Relaxed crystal structures

FeIr2 (P-3m1), relaxed in r2SCAN:
{"group": "P-3m1", "cell": {"a": 2.701, "c": 6.473}, "sites": [["Fe", "1a", 0, 0, 0], ["Ir", "2d", "1/3", "2/3", 0.322]]}

FeRuIr (P3m1), relaxed in r2SCAN:
{"group": "P3m1", "cell": {"a": 2.703, "c": 6.352}, "sites": [["Fe", "1a", 0, 0, 0], ["Ir", "1b", "1/3", "2/3", 0.3306], ["Ru", "1c", "2/3", "1/3", 0.6807]]}

FeIr (I41/amd), relaxed in r2SCAN:
{"group": "I4_1/amd", "origin": 1, "cell": {"a": 3.683, "c": 7.801}, "sites": [["Fe", "4a", 0, 0, 0], ["Ir", "4b", 0, 0, 0.5]]}

TaFe3Ir4Sb4 (P-43m), relaxed in r2SCAN:
{"group": "P-43m", "cell": {"a": 6.121}, "sites": [["Ta", "1a", 0, 0, 0], ["Fe", "3c", 0, 0.5, 0.5], ["Sb", "1b", 0.5, 0.5, 0.5], ["Sb", "3d", 0.5, 0, 0], ["Ir", "4e", 0.2453, 0.2453, 0.2453]]}

TiFeIr2 (Fm-3m), relaxed in r2SCAN:
{"group": "Fm-3m", "cell": {"a": 6.091}, "sites": [["Ti", "4a", 0, 0, 0], ["Fe", "4b", 0.5, 0.5, 0.5], ["Ir", "8c", 0.25, 0.25, 0.25]]}
